Relaxed structures: Nb(110) on HfN(110) (rock salt structure)

The metal film is strained to fit the substrate, and the learned potential PET-MAD placed it. DFT then relaxed the substrate's upper half and the film's two nearest planes, with the rest of the film rigid.

The substrate's slab alone (36 Hf and 36 N atoms), relaxed in r2SCAN+rVV10:
72
Lattice="3.1926 4.515 0 -12.7705 9.0301 0 0 0 28.1629" pbc="T T F"
Hf -0.001 0.004 5.5
Hf -6.387 4.519 5.5
Hf -3.194 4.519 5.5
Hf -0.002 4.519 5.5
Hf -9.579 9.034 5.5
Hf -6.387 9.034 5.5
N -3.194 2.262 5.567
N -0.002 2.262 5.567
N -9.579 6.777 5.567
N -6.387 6.777 5.567
N -3.194 6.777 5.567
N -9.579 11.292 5.567
Hf -1.598 2.262 6.962
Hf 1.594 2.262 6.962
N -4.79 4.52 7.036
N -1.597 4.52 7.036
N 1.595 4.52 7.036
Hf -7.983 6.777 6.962
Hf -4.791 6.777 6.962
Hf -1.598 6.777 6.962
N -11.175 9.035 7.036
N -7.983 9.035 7.036
N -4.79 9.035 7.036
Hf -7.983 11.292 6.962
Hf 0 0 8.647
N -3.193 2.257 8.647
N 0 2.257 8.647
Hf -6.385 4.515 8.647
Hf -3.193 4.515 8.647
Hf 0 4.515 8.647
N -9.578 6.772 8.647
N -6.385 6.773 8.647
N -3.193 6.772 8.647
Hf -9.578 9.03 8.647
Hf -6.385 9.03 8.647
N -9.578 11.288 8.647
Hf -1.596 2.258 10.282
Hf 1.597 2.258 10.282
N -4.789 4.516 10.25
N -1.596 4.516 10.25
N 1.597 4.516 10.25
Hf -7.981 6.773 10.282
Hf -4.788 6.773 10.282
Hf -1.596 6.773 10.282
N -11.174 9.031 10.25
N -7.981 9.031 10.25
N -4.789 9.031 10.25
Hf -7.981 11.288 10.282
N 0 2.256 11.881
Hf -3.192 4.513 11.946
Hf 0.001 4.513 11.946
Hf 3.193 4.513 11.946
N -6.385 6.771 11.881
N -3.192 6.771 11.881
N 0 6.771 11.881
Hf -9.577 9.028 11.946
Hf -6.385 9.028 11.946
Hf -3.192 9.028 11.946
N -9.578 11.286 11.881
N -6.385 11.286 11.881
N -4.788 4.515 13.344
N -1.596 4.515 13.344
N 1.597 4.515 13.344
N -11.174 9.03 13.344
N -7.981 9.03 13.344
N -4.788 9.03 13.344
Hf -1.596 2.255 13.408
Hf -7.981 6.77 13.408
Hf -4.788 6.77 13.408
Hf -1.596 6.77 13.408
Hf -11.173 11.285 13.408
Hf -7.981 11.285 13.408

The strained film alone (44 Nb atoms), relaxed in r2SCAN+rVV10:
44
Lattice="3.1926 4.515 0 -12.7705 9.0301 0 0 0 28.1629" pbc="T T F"
Nb -0.674 2.632 15.79
Nb -3.286 3.864 15.79
Nb 2.228 4.274 15.79
Nb -5.898 5.095 15.79
Nb -0.384 5.505 15.79
Nb -8.51 6.326 15.79
Nb -2.996 6.737 15.79
Nb -5.608 7.968 15.79
Nb -8.22 9.2 15.79
Nb -10.832 10.431 15.79
Nb -7.93 12.073 15.79
Nb -2.127 1.809 17.964
Nb 0.775 3.451 17.964
Nb -1.837 4.682 17.964
Nb -4.449 5.914 17.964
Nb -7.061 7.145 17.964
Nb -1.547 7.556 17.964
Nb -9.673 8.377 17.964
Nb -4.159 8.787 17.964
Nb -12.286 9.608 17.964
Nb -6.771 10.018 17.964
Nb -9.383 11.25 17.964
Nb -0.676 2.63 20.263
Nb -3.288 3.861 20.263
Nb 2.226 4.272 20.263
Nb -5.9 5.093 20.263
Nb -0.386 5.503 20.263
Nb -8.513 6.324 20.263
Nb -2.998 6.734 20.263
Nb -5.61 7.966 20.263
Nb -8.222 9.197 20.263
Nb -10.834 10.429 20.263
Nb -7.932 12.07 20.263
Nb -2.127 1.809 22.594
Nb 0.775 3.451 22.594
Nb -1.837 4.682 22.594
Nb -4.449 5.913 22.594
Nb -7.061 7.145 22.594
Nb -1.547 7.555 22.594
Nb -9.673 8.376 22.594
Nb -4.159 8.787 22.594
Nb -12.286 9.608 22.594
Nb -6.771 10.018 22.594
Nb -9.383 11.249 22.594
